Relaxed crystal structures

Mg2WFe (P4/nmm), relaxed in r2SCAN:
{"group": "P4/nmm", "origin": 2, "cell": {"a": 3.127, "c": 149.113}, "sites": [["W", "2c", 0.25, 0.25, 0.0054], ["W", "2c", 0.25, 0.25, 0.9839], ["W", "2c", 0.25, 0.25, 0.0268], ["W", "2c", 0.25, 0.25, 0.9624], ["W", "2c", 0.25, 0.25, 0.0483], ["W", "2c", 0.25, 0.25, 0.941], ["W", "2c", 0.25, 0.25, 0.0697], ["W", "2c", 0.25, 0.25, 0.9195], ["W", "2c", 0.25, 0.25, 0.0912], ["W", "2c", 0.25, 0.25, 0.8982], ["Fe", "2c", 0.25, 0.25, 0.1114], ["Fe", "2c", 0.25, 0.25, 0.8796], ["Fe", "2c", 0.25, 0.25, 0.1292], ["Fe", "2c", 0.25, 0.25, 0.8621], ["Fe", "2c", 0.25, 0.25, 0.1466], ["Fe", "2c", 0.25, 0.25, 0.8447], ["Fe", "2c", 0.25, 0.25, 0.1641], ["Fe", "2c", 0.25, 0.25, 0.8271], ["Fe", "2c", 0.25, 0.25, 0.182], ["Fe", "2c", 0.25, 0.25, 0.8104], ["Mg", "2c", 0.25, 0.25, 0.2009], ["Mg", "2c", 0.25, 0.25, 0.784], ["Mg", "2c", 0.25, 0.25, 0.2311], ["Mg", "2c", 0.25, 0.25, 0.7537], ["Mg", "2c", 0.25, 0.25, 0.2616], ["Mg", "2c", 0.25, 0.25, 0.723], ["Mg", "2c", 0.25, 0.25, 0.2923], ["Mg", "2c", 0.25, 0.25, 0.6923], ["Mg", "2c", 0.25, 0.25, 0.3231], ["Mg", "2c", 0.25, 0.25, 0.6616], ["Mg", "2c", 0.25, 0.25, 0.3538], ["Mg", "2c", 0.25, 0.25, 0.6308], ["Mg", "2c", 0.25, 0.25, 0.3846], ["Mg", "2c", 0.25, 0.25, 0.6], ["Mg", "2c", 0.25, 0.25, 0.4154], ["Mg", "2c", 0.25, 0.25, 0.5692], ["Mg", "2c", 0.25, 0.25, 0.4461], ["Mg", "2c", 0.25, 0.25, 0.5385], ["Mg", "2c", 0.25, 0.25, 0.4769], ["Mg", "2c", 0.25, 0.25, 0.5077]]}

Mg2WFe (F-43m), relaxed in r2SCAN:
{"group": "F-43m", "cell": {"a": 6.276}, "sites": [["W", "4a", 0, 0, 0], ["Fe", "4c", 0.25, 0.25, 0.25], ["Mg", "4b", 0.5, 0.5, 0.5], ["Mg", "4d", 0.75, 0.75, 0.75]]}

Mg2WFe (P4/nmm), relaxed in r2SCAN:
{"group": "P4/nmm", "origin": 2, "cell": {"a": 3.141, "c": 28.966}, "sites": [["W", "2c", 0.25, 0.25, 0.0272], ["W", "2c", 0.25, 0.25, 0.918], ["Fe", "2c", 0.25, 0.25, 0.1317], ["Fe", "2c", 0.25, 0.25, 0.8268], ["Mg", "2c", 0.25, 0.25, 0.2295], ["Mg", "2c", 0.25, 0.25, 0.6945], ["Mg", "2c", 0.25, 0.25, 0.383], ["Mg", "2c", 0.25, 0.25, 0.5391]]}

Mg2WFe (P4/nmm), relaxed in r2SCAN:
{"group": "P4/nmm", "origin": 2, "cell": {"a": 3.129, "c": 89.008}, "sites": [["Mg", "2c", 0.25, 0.25, 0.0129], ["Mg", "2c", 0.25, 0.25, 0.0643], ["Mg", "2c", 0.25, 0.25, 0.1157], ["Mg", "2c", 0.25, 0.25, 0.1671], ["Mg", "2c", 0.25, 0.25, 0.2184], ["Mg", "2c", 0.25, 0.25, 0.2691], ["Mg", "2c", 0.25, 0.25, 0.7058], ["Mg", "2c", 0.25, 0.25, 0.7562], ["Mg", "2c", 0.25, 0.25, 0.8072], ["Mg", "2c", 0.25, 0.25, 0.8586], ["Mg", "2c", 0.25, 0.25, 0.91], ["Mg", "2c", 0.25, 0.25, 0.9614], ["W", "2c", 0.25, 0.25, 0.4014], ["W", "2c", 0.25, 0.25, 0.4371], ["W", "2c", 0.25, 0.25, 0.473], ["W", "2c", 0.25, 0.25, 0.5089], ["W", "2c", 0.25, 0.25, 0.5449], ["W", "2c", 0.25, 0.25, 0.5808], ["Fe", "2c", 0.25, 0.25, 0.3132], ["Fe", "2c", 0.25, 0.25, 0.341], ["Fe", "2c", 0.25, 0.25, 0.3703], ["Fe", "2c", 0.25, 0.25, 0.6146], ["Fe", "2c", 0.25, 0.25, 0.6446], ["Fe", "2c", 0.25, 0.25, 0.6742]]}
